Relaxed point defects in AlZnAsS (Cc)

Each is one defect in a periodic cell, named by the atoms that it adds and removes. Nearby atoms may have rearranged, and its site needn't be the most stable one. Unless it was free, the lattice is the bulk crystal's, which may come from another functional.

Zn in place of one As atom (Al12As11S12Zn13, charge +3), relaxed in r2SCAN:
48
Lattice="3.8793 -7.8212 5.5295 -3.8793 -7.8212 -5.5295 7.8543 3.9106 -5.5679" pbc="T T T"
Al 2.061 -4.937 -8.348
As 3.957 -8.792 -6.898
As 0.16 -4.895 -6.877
S 3.959 -4.866 -6.946
Al 4.533 -6.725 -5.86
Zn -0.25 -6.863 -5.665
Zn 7.843 0.994 -5.561
Zn 4.027 -2.853 -5.532
Zn 2.178 -7.975 -5.134
S 1.945 -10.808 -4.159
As 5.926 -10.779 -4.153
S 1.983 -2.864 -4.188
As 5.965 -2.927 -4.159
S 5.866 1.02 -4.178
S -1.984 -6.793 -4.136
S 5.943 -6.786 -4.141
Zn -1.903 -8.798 -2.831
Zn 5.898 -8.84 -2.764
Al -1.937 -4.883 -2.774
Al 5.949 -4.871 -2.789
Al 1.984 -0.974 -2.789
Zn 5.888 -0.944 -2.843
Zn 2.015 -12.821 -2.697
Al 1.967 -8.964 -2.746
Zn 1.933 -4.465 -2.515
S -0.022 -12.767 -1.365
S 3.869 -8.873 -1.442
As 7.855 -8.761 -1.417
As 0.016 -8.733 -1.417
As 3.952 -4.972 -1.444
S -0.038 -4.941 -1.4
S 7.814 -4.923 -1.405
As 0.048 -0.972 -1.385
S 3.919 -1.088 -1.34
Zn 0.109 -10.737 -0.054
Al -0.002 -14.667 -0.004
Al 3.935 -10.728 0.003
Zn 3.904 -6.896 0.001
Al 0.059 -6.802 0.014
Al 7.853 -6.813 -0.039
Al 3.902 -3.041 0.009
Zn 7.863 -3.007 0.023
As 5.893 -6.865 1.345
As 1.996 -10.755 1.381
S 1.928 -6.811 1.395
As 1.945 -2.98 1.389
Al 2.024 -4.941 2.74
Zn 1.961 -8.812 2.779

Zn in place of one As atom (Al12As11S12Zn13, charge -1), loosely relaxed in r2SCAN:
48
Lattice="3.8793 -7.8212 5.5295 -3.8793 -7.8212 -5.5295 7.8543 3.9106 -5.5679" pbc="T T T"
Al 2.075 -4.903 -8.321
Al 5.899 -0.992 -8.258
S 4.046 -4.87 -7.105
As 4.008 -8.747 -6.991
As 0.127 -4.876 -6.912
Al 4.087 -6.714 -5.644
Zn 4.01 -2.947 -5.601
Zn 7.852 1.001 -5.495
Zn 0.284 -5.983 -4.782
S 1.899 -10.802 -4.269
As 5.906 -10.8 -4.222
S 6.003 -6.866 -4.223
As 5.933 -3.016 -4.175
S 2.007 -2.81 -4.175
S 5.834 1.023 -4.158
S -1.95 -6.744 -4.108
Zn 2.429 -6.867 -4.011
Zn -1.807 -8.82 -2.86
Al 5.865 -5.014 -2.854
Zn 1.621 -4.862 -2.933
Zn 2.026 -12.734 -2.781
Al 1.979 -8.864 -2.839
Zn 5.87 -8.848 -2.817
Zn 5.882 -1.043 -2.783
Al 2.062 -0.983 -2.742
As 3.769 -5.047 -1.617
S 0.013 -12.784 -1.388
As 0.066 -8.854 -1.371
S 3.902 -8.909 -1.407
As 7.803 -8.765 -1.397
S 7.753 -4.956 -1.428
S 3.928 -1.098 -1.408
As 0.065 -0.976 -1.368
S -0.117 -4.934 -1.246
Al 3.9 -3.036 -0.181
Zn 3.927 -6.895 -0.076
Zn 7.811 -2.891 -0.066
Al 0.053 -14.652 0.002
Zn 0.126 -10.793 0.022
Al 4.019 -10.708 -0.022
Al 0.04 -6.897 0.014
Al 7.824 -6.811 -0.015
As 2.028 -3.004 1.329
As 2.076 -10.795 1.412
As 5.862 -6.862 1.361
S 1.945 -6.834 1.37
Al 1.991 -4.94 2.745
Zn 1.964 -8.821 2.789

Zn in place of one As atom (Al12As11S12Zn13, charge -3), loosely relaxed in r2SCAN:
48
Lattice="3.8793 -7.8212 5.5295 -3.8793 -7.8212 -5.5295 7.8543 3.9106 -5.5679" pbc="T T T"
Al 2.03 -4.894 -8.268
As 4.033 -8.738 -6.969
S 3.997 -4.892 -7.044
As 0.067 -4.931 -6.893
As 3.992 -0.951 -6.934
Zn 3.985 -2.958 -5.583
Al 7.854 -10.717 -5.544
Al 3.875 -6.776 -5.482
Zn 0.18 -6.951 -5.429
As 5.882 -10.781 -4.174
S 1.957 -10.731 -4.161
S 5.943 -6.82 -4.158
As 5.948 -2.994 -4.178
S 1.992 -2.824 -4.175
S 5.862 1.048 -4.155
S -2.017 -6.765 -4.15
Zn 2.041 -6.819 -4.147
Al 2.061 -8.698 -2.872
Zn 1.935 -4.972 -2.86
Zn 2.045 -12.678 -2.795
Zn -1.857 -8.787 -2.792
Zn 5.881 -8.807 -2.772
Al 5.897 -4.957 -2.79
Al 2.016 -0.993 -2.814
Zn 5.936 -1.016 -2.786
Al -1.887 -4.924 -2.741
S 3.883 -1.082 -1.491
S -0.003 -12.77 -1.391
As 0.09 -8.823 -1.389
As 3.938 -4.856 -1.42
S 7.82 -4.938 -1.412
As 0.059 -0.943 -1.378
S 3.947 -8.905 -1.331
S -0.08 -4.915 -1.272
Zn 3.982 -6.851 -0.092
Al 4.008 -10.777 -0.007
Zn 0.04 -10.732 0.031
Al 0.045 -6.865 -0.019
Al 7.86 -6.816 -0.018
Zn 0.023 -2.916 0.026
Al 4.003 -2.91 -0.044
Zn 7.8 -2.864 -0.03
S 1.963 -6.809 1.346
As 2.035 -10.8 1.388
As 5.9 -6.837 1.363
As 2.029 -2.952 1.351
Al 1.988 -4.921 2.736
Zn 1.987 -8.821 2.753

Zn in place of one As atom (Al12As11S12Zn13, charge +2, atomic moments summing to 0.4 μB), relaxed in r2SCAN:
48
Lattice="3.8793 -7.8212 5.5295 -3.8793 -7.8212 -5.5295 7.8543 3.9106 -5.5679" pbc="T T T"
Al 2.097 -4.952 -8.384
S 4.007 -4.852 -7.051
As 3.964 -8.765 -6.909
As 0.19 -4.923 -6.9
Zn -0.316 -6.92 -5.778
Al 4.203 -6.692 -5.735
Zn 4.039 -2.895 -5.6
S 1.951 -10.777 -4.173
As 5.909 -10.802 -4.196
Zn 2.213 -6.938 -4.202
S -1.983 -6.822 -4.169
S 5.903 -6.81 -4.183
S 1.993 -2.892 -4.212
As 5.946 -2.948 -4.174
S 5.879 0.995 -4.209
Zn -1.87 -8.843 -2.856
Zn 2.033 -12.793 -2.751
Zn 5.906 -8.848 -2.819
Al -1.918 -4.912 -2.799
Al 5.967 -4.921 -2.828
Al 2.01 -1.01 -2.795
Zn 5.938 -0.976 -2.817
Al 1.931 -8.993 -2.691
Zn 1.983 -4.546 -2.577
As 7.863 -8.774 -1.453
S 0.001 -12.795 -1.395
S 3.887 -8.909 -1.43
As -0.013 -8.818 -1.362
S -0.009 -4.994 -1.44
As 3.986 -5.001 -1.438
S 7.82 -4.931 -1.423
S 3.919 -1.106 -1.392
As 0.054 -0.999 -1.414
Al 7.871 -6.827 -0.064
Al -0.013 -14.688 -0.036
Zn 0.052 -10.819 -0.017
Al 3.938 -10.761 -0.009
Zn 3.916 -6.926 0.019
Al 0.047 -6.85 0.008
Al 3.931 -3.023 -0.013
Zn 0.021 -2.948 -0.025
Zn 7.84 -2.941 -0.033
As 5.92 -6.889 1.344
As 1.994 -10.78 1.366
S 1.923 -6.816 1.382
As 1.975 -3.015 1.352
Zn 1.965 -8.818 2.753
Al 1.972 -4.938 2.779

Zn in place of one As atom (Al12As11S12Zn13, charge -2, atomic moments summing to 0.4 μB), relaxed in r2SCAN:
48
Lattice="3.8793 -7.8212 5.5295 -3.8793 -7.8212 -5.5295 7.8543 3.9106 -5.5679" pbc="T T T"
Al 2.049 -4.897 -8.305
Al 5.914 -0.994 -8.275
S 4.021 -4.867 -7.083
As 4.029 -8.746 -6.991
As 0.1 -4.864 -6.908
Al 4.036 -6.724 -5.615
Zn 3.997 -2.934 -5.584
Zn 7.872 0.989 -5.53
Zn 0.292 -6.291 -4.954
S 1.922 -10.797 -4.211
As 5.904 -10.785 -4.2
S 5.99 -6.837 -4.203
As 5.938 -2.996 -4.168
S 2.005 -2.84 -4.167
S 5.85 1.038 -4.166
Zn 2.341 -6.956 -4.095
S -1.991 -6.746 -4.11
Zn 1.687 -4.989 -2.992
Zn 2.034 -12.727 -2.783
Zn -1.831 -8.811 -2.844
Al 1.998 -8.842 -2.83
Zn 5.856 -8.816 -2.802
Al 5.863 -4.985 -2.82
Al 2.059 -1.005 -2.758
Zn 5.893 -1.02 -2.767
As 3.805 -4.957 -1.559
S 0.011 -12.777 -1.394
S 3.915 -8.899 -1.362
As 0.062 -8.844 -1.373
As 7.818 -8.757 -1.401
S 7.772 -4.937 -1.414
S 3.917 -1.07 -1.423
As 0.062 -0.962 -1.373
S -0.103 -4.941 -1.273
Zn 3.954 -6.851 -0.093
Al 3.951 -2.99 -0.143
Al 0.034 -14.639 0.007
Zn 0.094 -10.771 0.03
Al 4.02 -10.723 -0.007
Al 0.039 -6.884 0.006
Al 7.831 -6.805 -0.012
Zn 7.804 -2.866 -0.034
As 2.035 -2.987 1.331
As 2.059 -10.794 1.405
As 5.871 -6.867 1.368
S 1.953 -6.827 1.358
Al 1.996 -4.936 2.732
Zn 1.965 -8.821 2.779

Zn in place of one Al atom (Al11As12S12Zn13, charge -1), relaxed in r2SCAN:
48
Lattice="3.8793 -7.8212 5.5295 -3.8793 -7.8212 -5.5295 7.8543 3.9106 -5.5679" pbc="T T T"
Al 2.027 -4.892 -8.318
As 4.004 -8.781 -6.952
As 4.006 -0.953 -6.951
As 0.069 -4.884 -6.925
S 3.939 -4.949 -6.941
Al 3.993 -6.83 -5.559
Zn 3.988 -2.929 -5.583
Zn 0.04 -6.83 -5.508
As 5.932 -10.783 -4.173
S 1.956 -10.694 -4.163
As 2.038 -6.869 -4.165
S 5.879 -6.792 -4.173
As 5.939 -2.957 -4.179
S 1.977 -2.891 -4.182
S 5.874 1.032 -4.173
S -1.901 -6.802 -4.109
Zn 1.966 -12.716 -2.764
Zn -1.887 -8.784 -2.785
Al 2.018 -8.82 -2.769
Zn 5.915 -8.84 -2.801
Al -1.878 -4.943 -2.774
Zn 2.015 -4.9 -2.784
Al 5.935 -4.914 -2.789
Al 1.994 -1.014 -2.772
Zn 5.921 -0.983 -2.796
S -0.009 -12.714 -1.425
S 3.904 -8.851 -1.378
As 0.06 -8.779 -1.379
S 0.008 -4.942 -1.375
As 3.972 -4.864 -1.399
S 7.817 -4.943 -1.409
As 0.047 -0.955 -1.409
S 3.907 -1.026 -1.399
Zn 0.032 -14.658 -0.004
Zn 0.039 -10.775 -0.039
Al 3.945 -10.75 -0.01
Al 0.051 -6.822 0.002
Zn 3.954 -6.83 -0.006
Al 7.867 -6.826 -0.024
Zn 0.033 -2.896 -0.038
Al 3.945 -2.902 -0.012
Zn 7.872 -2.917 -0.014
As 1.982 -10.795 1.374
As 5.915 -6.869 1.372
S 1.936 -6.777 1.378
As 1.98 -2.941 1.367
Zn 1.991 -8.825 2.749
Al 2.008 -4.885 2.769

Al in place of one S atom (Al13As12S11Zn12, charge +1), relaxed in r2SCAN:
48
Lattice="3.8793 -7.8212 5.5295 -3.8793 -7.8212 -5.5295 7.8543 3.9106 -5.5679" pbc="T T T"
Al 2.127 -4.881 -8.413
Zn 5.981 -5.026 -7.974
Al 6.027 -1.041 -7.987
As 3.982 -8.778 -6.948
S 3.892 -4.971 -6.865
As 3.928 -0.962 -6.862
Zn 0.125 -6.883 -6.022
Zn 7.805 -6.969 -5.484
Al 3.837 -6.862 -5.516
Zn 3.952 -2.936 -5.52
As 6.181 -10.769 -4.276
S 2.004 -10.685 -4.261
As 1.757 -6.889 -4.163
S 5.757 -6.823 -4.151
S 1.916 -2.955 -4.22
As 5.933 -3.011 -4.185
S 5.887 1.026 -4.186
Al -1.639 -6.851 -4.126
Zn 1.969 -12.673 -2.897
Al 1.975 -1.066 -2.88
Zn 5.958 -1.026 -2.864
Al 1.975 -8.886 -2.789
Zn 5.933 -8.854 -2.828
Zn 1.933 -4.902 -2.782
Al 5.89 -4.937 -2.765
As 3.981 -12.614 -1.589
S 3.908 -1.124 -1.561
S 0.004 -12.697 -1.504
S 3.888 -8.887 -1.439
S 7.815 -4.971 -1.427
As 3.902 -4.897 -1.417
As 0.155 -8.853 -1.226
S 0.096 -4.9 -1.176
Al 0.212 -14.678 -0.315
Al 3.96 -2.912 -0.055
Zn 8.013 -2.949 -0.078
Al 3.901 -10.781 -0.049
Zn 3.936 -6.865 -0.047
Al 7.842 -6.816 0.005
Zn 0.034 -2.839 0.045
Al 0.083 -6.844 0.085
As 1.959 -11.006 1.39
As 5.872 -6.876 1.355
S 1.958 -6.779 1.423
As 2.016 -2.801 1.389
Zn 1.896 -8.9 2.671
Al 1.964 -4.836 2.746
As 3.878 -8.883 3.986

Al in place of one S atom (Al13As12S11Zn12, charge +3), loosely relaxed in r2SCAN:
48
Lattice="3.8793 -7.8212 5.5295 -3.8793 -7.8212 -5.5295 7.8543 3.9106 -5.5679" pbc="T T T"
Al 2.018 -4.909 -8.375
Al 5.931 -0.907 -8.296
Zn 5.845 -5.268 -8.033
As 3.937 -8.768 -6.948
S 3.853 -4.928 -6.889
Al 7.493 -10.728 -5.916
Zn 0.33 -6.896 -5.908
Al 3.944 -6.821 -5.58
Zn 3.937 -2.878 -5.556
Zn 7.771 -6.918 -5.529
Al 7.891 -2.821 -5.467
Zn 7.804 1.099 -5.514
S 1.966 -10.731 -4.19
As 5.932 -10.736 -4.169
S 5.802 -6.76 -4.189
As 5.892 -2.951 -4.197
S 1.934 -2.893 -4.188
S 5.844 1.037 -4.19
As 1.96 -6.891 -4.081
Al -0.427 -6.941 -3.194
Zn 9.756 -4.899 -2.852
Zn 5.9 -0.983 -2.851
Al 9.754 -0.949 -2.851
Zn 1.99 -12.759 -2.846
Al 2.083 -8.935 -2.772
Zn 5.901 -8.752 -2.819
Al 5.907 -4.877 -2.782
Al 2.008 -0.991 -2.848
Zn 2.005 -4.787 -2.748
S -0.056 -12.689 -1.482
As 3.933 -12.659 -1.452
S 3.895 -1.081 -1.466
S 3.92 -8.861 -1.408
As 7.838 -8.779 -1.437
As 0.097 -8.693 -1.369
As 3.948 -4.894 -1.399
S 7.81 -4.93 -1.437
S 0.013 -4.876 -1.329
Al 7.844 -6.81 -0.064
Zn 7.849 -2.94 -0.066
Al 3.943 -10.733 -0.03
Zn 3.912 -6.852 -0.024
Al 3.963 -2.927 -0.039
As 1.937 -10.765 1.299
As 5.886 -6.876 1.313
As 1.971 -2.905 1.315
S 1.932 -6.771 1.396
As 3.917 -8.815 4.051

Al in place of one S atom (Al13As12S11Zn12, charge +5), loosely relaxed in r2SCAN:
48
Lattice="3.8793 -7.8212 5.5295 -3.8793 -7.8212 -5.5295 7.8543 3.9106 -5.5679" pbc="T T T"
Al 2.057 -4.894 -8.309
Al 5.998 -0.58 -7.985
Zn 5.934 -5.145 -7.915
S 3.9 -4.931 -6.869
As 3.959 -0.981 -6.928
As 3.961 -8.731 -6.841
Al 7.523 -10.701 -5.882
Zn 0.545 -6.758 -5.777
Zn 7.854 -6.781 -5.492
Zn 4.022 -2.926 -5.541
Al 7.869 -2.892 -5.505
Zn 7.781 0.903 -5.524
Al 4.003 -6.775 -5.443
S 2.008 -2.935 -4.212
S 5.875 1.07 -4.176
S 2.031 -10.718 -4.119
As 6.009 -10.731 -4.121
S 5.915 -6.733 -4.134
As 5.921 -2.944 -4.132
As 2.067 -6.854 -4.042
Zn 9.505 -4.803 -2.968
Al 2.031 -1.023 -3.006
Zn 6.143 -0.93 -2.951
Zn 1.973 -12.733 -2.819
Zn 5.914 -8.694 -2.821
Zn 2.021 -4.834 -2.775
Al 2.07 -8.853 -2.748
Al 5.915 -4.876 -2.723
Al 9.748 -1.021 -2.709
As 3.919 -12.66 -1.458
S -0.027 -12.676 -1.436
S 3.959 -8.848 -1.406
As 3.939 -4.911 -1.383
S 7.822 -4.905 -1.365
As 0.133 -8.736 -1.337
S 0.073 -4.904 -1.314
S 3.728 -1.063 -1.258
Al 4.042 -10.719 -0.064
Zn 3.933 -6.883 -0.046
Al 7.853 -6.82 -0.028
Al 4.094 -3.044 0.042
Zn 7.883 -2.922 -0.003
Al 1.825 -0.989 0.015
As 5.885 -6.836 1.326
As 2.085 -10.727 1.359
S 1.936 -6.717 1.403
As 2.011 -2.906 1.39
As 3.86 -8.875 3.969

Al in place of one S atom (Al13As12S11Zn12, charge -1), loosely relaxed in r2SCAN:
48
Lattice="3.8793 -7.8212 5.5295 -3.8793 -7.8212 -5.5295 7.8543 3.9106 -5.5679" pbc="T T T"
Al 2.106 -4.845 -8.392
Zn 6.047 -4.403 -8.136
Al 5.953 -1.411 -7.995
As 3.973 -8.729 -7.004
As 0.193 -4.894 -6.999
S 3.938 -4.905 -6.914
As 3.9 -0.965 -6.836
Al 7.721 -10.648 -5.756
Zn 0.25 -6.898 -5.606
Al 4.04 -6.804 -5.564
Zn 3.903 -2.944 -5.486
Al -1.841 -6.723 -4.578
As 5.838 -10.739 -4.273
S 1.938 -10.687 -4.169
S 5.914 -6.797 -4.165
As 5.943 -2.991 -4.2
S 5.884 1.069 -4.218
As 2.146 -6.877 -4.143
S 1.932 -2.921 -4.097
Zn 5.927 -0.978 -2.889
Zn 5.901 -8.852 -2.797
Al 2.068 -8.827 -2.757
Al 5.89 -4.918 -2.776
Al 2.004 -0.993 -2.766
Zn 2.031 -12.703 -2.744
Zn 1.987 -4.937 -2.739
S -0.081 -12.661 -1.542
S 3.969 -1.072 -1.512
S 7.799 -4.957 -1.44
S 3.906 -8.908 -1.305
As 0.17 -8.81 -1.288
As 3.943 -4.855 -1.347
S 0.062 -4.935 -1.223
Zn 7.766 -2.892 -0.094
Al 3.951 -10.862 0.016
Zn 0.067 -10.825 0.02
Zn 3.93 -6.84 0.019
Al 7.833 -6.798 0.005
Zn 0.059 -2.805 -0.01
Al 3.917 -2.843 -0.005
Al 0.117 -6.85 0.071
As 1.983 -11.237 1.403
S 1.952 -6.758 1.437
As 5.893 -6.845 1.399
As 1.98 -2.625 1.427
Zn 1.917 -9.103 2.666
Al 1.933 -4.732 2.672
As 3.83 -8.776 4.009

Al in place of one S atom (Al13As12S11Zn12, charge -3), loosely relaxed in r2SCAN:
48
Lattice="3.8793 -7.8212 5.5295 -3.8793 -7.8212 -5.5295 7.8543 3.9106 -5.5679" pbc="T T T"
Al 2.064 -4.856 -8.352
Zn 5.852 -4.939 -8.348
S 3.888 -5.006 -6.879
As 0.14 -4.88 -6.946
As 4.009 -0.916 -6.924
Zn 3.97 -2.928 -5.614
Zn 0.03 -6.875 -5.524
Al 4.016 -6.877 -5.545
As 5.878 -10.778 -4.269
As 5.958 -3.001 -4.252
S 1.924 -10.721 -4.174
As 2.091 -6.906 -4.183
S 5.938 -6.82 -4.206
S 1.967 -2.892 -4.161
S 5.859 1.049 -4.182
Al -1.835 -6.967 -4.124
Zn 5.922 -1.032 -2.873
Zn 5.963 -8.875 -2.813
Al 1.998 -8.832 -2.779
Al -1.823 -4.993 -2.766
Zn 1.977 -4.947 -2.79
Al 5.935 -4.942 -2.838
Zn 1.993 -12.727 -2.704
Al 1.986 -1.016 -2.746
S -0.067 -12.735 -1.471
S 3.953 -1.125 -1.507
As 7.861 -0.99 -1.465
As 0.054 -8.852 -1.408
S 3.917 -8.883 -1.405
S 7.793 -4.956 -1.428
As 3.979 -4.887 -1.436
S 0.072 -4.883 -1.288
Al 0.056 -6.86 -0.096
Al 0.097 -14.58 0.009
Zn 0.131 -10.785 -0.025
Al 3.944 -10.772 -0.007
Zn 3.95 -6.861 -0.05
Al 7.82 -6.822 0
Zn 0.07 -2.85 0
Al 3.921 -2.926 -0.03
Zn 7.776 -2.935 -0.04
S 1.918 -6.854 1.322
As 2.018 -10.8 1.408
As 5.873 -6.86 1.402
As 1.999 -3.034 1.383
Zn 1.973 -8.845 2.708
Al 1.97 -4.977 2.693
As 3.869 -8.748 4.109

Al in place of one S atom (Al13As12S11Zn12, charge +2, atomic moments summing to 0.4 μB), loosely relaxed in r2SCAN:
48
Lattice="3.8793 -7.8212 5.5295 -3.8793 -7.8212 -5.5295 7.8543 3.9106 -5.5679" pbc="T T T"
Al 2.023 -4.908 -8.354
Zn 5.819 -5.372 -7.964
As 3.971 -8.756 -6.949
S 3.842 -4.944 -6.86
Zn 0.104 -6.945 -5.882
Al 3.868 -6.836 -5.53
Zn 7.777 -6.837 -5.541
Zn 3.935 -2.868 -5.547
Zn 7.852 1.124 -5.491
S 1.994 -10.693 -4.205
As 5.992 -10.741 -4.163
S 5.786 -6.763 -4.185
As 5.918 -2.963 -4.221
S 1.921 -2.889 -4.195
S 5.865 1.049 -4.179
As 1.882 -6.845 -4.093
Al -0.795 -7.114 -3.524
Zn 1.985 -12.715 -2.859
Al 2.018 -0.998 -2.856
Zn 5.953 -0.998 -2.872
Al 2.058 -8.872 -2.794
Zn 5.92 -8.756 -2.808
Al 5.914 -4.879 -2.788
Zn 1.974 -4.805 -2.739
Al -1.833 -4.869 -2.633
S -0.025 -12.669 -1.453
As 3.924 -12.673 -1.457
S 3.937 -1.113 -1.529
S 3.905 -8.869 -1.415
As 7.854 -8.76 -1.416
As 0.067 -8.651 -1.415
As 3.949 -4.882 -1.412
S 7.817 -4.919 -1.425
S 0.061 -4.77 -1.246
Al -0.185 -14.622 -0.27
Zn 7.907 -2.916 -0.066
Al 3.91 -10.746 -0.025
Zn 3.929 -6.848 -0.045
Al 7.854 -6.8 -0.046
Al 0.048 -6.696 0.046
Al 3.99 -2.916 -0.049
As 1.928 -10.809 1.341
As 5.888 -6.859 1.321
As 2.013 -2.94 1.339
S 1.936 -6.788 1.381
Zn 1.916 -8.82 2.717
Al 1.944 -4.898 2.733
As 3.933 -8.795 4.058

Al in place of one S atom (Al13As12S11Zn12, charge +4, atomic moments summing to 0.4 μB), loosely relaxed in r2SCAN:
48
Lattice="3.8793 -7.8212 5.5295 -3.8793 -7.8212 -5.5295 7.8543 3.9106 -5.5679" pbc="T T T"
Al 2.063 -4.89 -8.32
Zn 5.94 -5.118 -7.993
Al 5.994 -0.611 -8.006
As 3.965 -8.743 -6.858
S 3.91 -4.937 -6.885
As 3.959 -0.978 -6.924
Al 7.655 -10.689 -5.788
Zn 0.459 -6.76 -5.753
Zn 7.817 0.962 -5.551
Al 3.991 -6.79 -5.465
Zn 7.832 -6.8 -5.526
Zn 4.006 -2.928 -5.544
Al 7.875 -2.889 -5.502
Al -2.014 -8.59 -5.345
S 1.991 -2.927 -4.201
S 5.886 1.072 -4.189
S 2.008 -10.715 -4.133
As 5.981 -10.739 -4.145
As 2.046 -6.858 -4.063
S 5.898 -6.75 -4.141
As 5.913 -2.944 -4.138
Zn 6.129 -0.924 -2.951
Zn 9.599 -4.858 -2.934
Al 2.013 -1.029 -2.946
Zn 1.977 -12.733 -2.829
Al 2.053 -8.851 -2.752
Zn 5.915 -8.729 -2.822
Zn 2.023 -4.846 -2.777
Al 5.926 -4.886 -2.736
Al 9.768 -1.026 -2.714
As 3.931 -12.657 -1.469
S -0.013 -12.688 -1.433
S 3.945 -8.856 -1.406
As 3.95 -4.911 -1.39
S 7.828 -4.917 -1.38
As 0.115 -8.735 -1.339
S 0.068 -4.896 -1.313
S 3.723 -1.061 -1.261
Al 4.016 -10.729 -0.053
Zn 3.941 -6.881 -0.042
Al 7.855 -6.818 -0.025
Al 4.062 -3.028 0.023
Zn 7.874 -2.93 -0.013
As 2.034 -10.782 1.327
As 5.892 -6.856 1.336
S 1.94 -6.741 1.405
As 2.004 -2.931 1.371
As 3.88 -8.842 4.005

Al in place of one S atom (Al13As12S11Zn12, charge -2, atomic moments summing to 0.4 μB), loosely relaxed in r2SCAN:
48
Lattice="3.8793 -7.8212 5.5295 -3.8793 -7.8212 -5.5295 7.8543 3.9106 -5.5679" pbc="T T T"
Al 2.059 -4.862 -8.371
Zn 5.95 -4.823 -8.218
Al 5.988 -1.183 -8.211
As 0.146 -4.903 -6.957
S 3.909 -4.967 -6.908
As 3.961 -0.947 -6.889
Zn 0.121 -6.934 -5.589
Al 4.033 -6.851 -5.559
Zn 3.941 -2.944 -5.561
As 5.866 -10.769 -4.269
Al -1.821 -6.924 -4.287
S 1.932 -10.713 -4.178
As 2.111 -6.899 -4.189
S 5.935 -6.813 -4.198
As 5.955 -3.004 -4.24
S 5.866 1.049 -4.206
S 1.95 -2.913 -4.145
Zn 5.933 -1.013 -2.893
Zn 5.939 -8.866 -2.814
Al 2.029 -8.832 -2.787
Zn 1.98 -4.948 -2.787
Al 5.916 -4.936 -2.815
Al 1.99 -1.017 -2.762
Zn 2.002 -12.727 -2.724
S -0.069 -12.725 -1.495
S 3.967 -1.125 -1.528
As 7.857 -0.963 -1.468
S 3.912 -8.904 -1.38
S 7.791 -4.957 -1.434
As 3.957 -4.888 -1.41
As 0.12 -8.841 -1.349
S 0.061 -4.916 -1.277
Al 0.013 -14.598 -0.068
Zn 7.781 -2.926 -0.064
Zn 0.11 -10.825 -0.012
Al 3.936 -10.811 0
Al 0.085 -6.856 -0.028
Zn 3.951 -6.87 -0.041
Al 7.821 -6.817 -0.005
Zn 0.046 -2.855 -0.026
Al 3.924 -2.906 -0.029
As 2 -10.93 1.416
As 5.877 -6.861 1.395
S 1.941 -6.82 1.367
As 1.978 -2.89 1.384
Zn 1.944 -8.903 2.672
Al 1.956 -4.889 2.689
As 3.85 -8.774 4.061

Al in place of one As atom (Al13As11S12Zn12, charge -2), relaxed in r2SCAN:
48
Lattice="3.8793 -7.8212 5.5295 -3.8793 -7.8212 -5.5295 7.8543 3.9106 -5.5679" pbc="T T T"
Al 2.039 -4.896 -8.29
As 4.033 -8.756 -6.978
S 3.999 -4.898 -7.037
As 0.068 -4.911 -6.922
As 3.998 -0.956 -6.937
Al 7.856 -10.723 -5.554
Zn 3.985 -2.951 -5.581
Zn 0.076 -6.932 -5.511
Al 3.958 -6.779 -5.543
As 5.891 -10.776 -4.179
S 1.964 -10.736 -4.163
S -2.014 -6.769 -4.153
Al 1.976 -6.793 -4.155
S 5.935 -6.822 -4.162
As 5.942 -2.985 -4.176
S 1.988 -2.83 -4.171
S 5.866 1.045 -4.162
Zn 2.026 -12.694 -2.798
Zn -1.85 -8.788 -2.797
Al 2.078 -8.788 -2.799
Zn 5.894 -8.815 -2.77
Zn 1.959 -4.896 -2.794
Al 5.911 -4.948 -2.793
Al 2.013 -0.992 -2.806
Zn 5.933 -1.004 -2.797
Al -1.882 -4.922 -2.742
S 3.886 -1.076 -1.475
S -0.002 -12.767 -1.387
As 0.085 -8.817 -1.377
As 3.962 -4.856 -1.403
S 7.819 -4.939 -1.41
As 0.056 -0.948 -1.384
S 3.95 -8.902 -1.324
S -0.058 -4.917 -1.286
Zn 3.965 -6.846 -0.064
Al 3.994 -10.783 0.002
Zn 0.041 -10.742 0.028
Al 0.045 -6.858 -0.007
Al 7.862 -6.821 -0.023
Zn 0.025 -2.913 0.022
Al 3.991 -2.908 -0.03
Zn 7.813 -2.881 -0.036
As 2.027 -10.799 1.39
S 1.957 -6.81 1.359
As 5.901 -6.846 1.36
As 2.02 -2.95 1.357
Al 1.998 -4.918 2.735
Zn 1.982 -8.822 2.757

Al in place of one As atom (Al13As11S12Zn12, charge -1, atomic moments summing to 0.4 μB), relaxed in r2SCAN:
48
Lattice="3.8793 -7.8212 5.5295 -3.8793 -7.8212 -5.5295 7.8543 3.9106 -5.5679" pbc="T T T"
Al 2.065 -4.904 -8.309
As 4.02 -8.748 -6.963
S 4.019 -4.887 -7.041
As 0.094 -4.88 -6.935
As 3.985 -0.947 -6.936
Al 7.848 -10.731 -5.565
Al 4.067 -6.748 -5.566
Zn 4.015 -2.938 -5.592
Zn 0.018 -6.775 -5.429
S 1.933 -10.764 -4.205
As 5.889 -10.777 -4.181
Al 2.079 -6.824 -4.154
S 5.977 -6.824 -4.169
As 5.946 -2.978 -4.167
S 2.006 -2.822 -4.164
S 5.865 1.032 -4.166
S -2.022 -6.775 -4.141
Zn 2.021 -12.712 -2.795
Al 2.054 -8.855 -2.796
Zn -1.841 -8.802 -2.807
Zn 5.893 -8.822 -2.775
Al 5.916 -4.954 -2.805
Zn 1.86 -4.803 -2.826
Al 2.035 -0.973 -2.763
Zn 5.924 -0.998 -2.786
Al -1.907 -4.916 -2.741
As 3.902 -4.922 -1.473
S 0.002 -12.771 -1.387
As 0.079 -8.831 -1.374
S 7.806 -4.936 -1.409
As 0.058 -0.96 -1.379
S 3.908 -1.027 -1.384
S 3.936 -8.905 -1.345
S -0.055 -4.936 -1.318
Zn 3.944 -6.866 -0.05
Al 3.942 -2.956 -0.062
Zn 0.083 -10.765 0.025
Al 3.999 -10.761 0.006
Al 0.048 -6.869 -0.001
Al 7.856 -6.815 -0.02
Zn 0.016 -2.921 0.023
Zn 7.814 -2.887 -0.04
As 2.046 -10.795 1.399
As 5.892 -6.853 1.36
S 1.948 -6.816 1.369
As 2.006 -2.97 1.357
Al 1.991 -4.926 2.749
Zn 1.979 -8.82 2.764
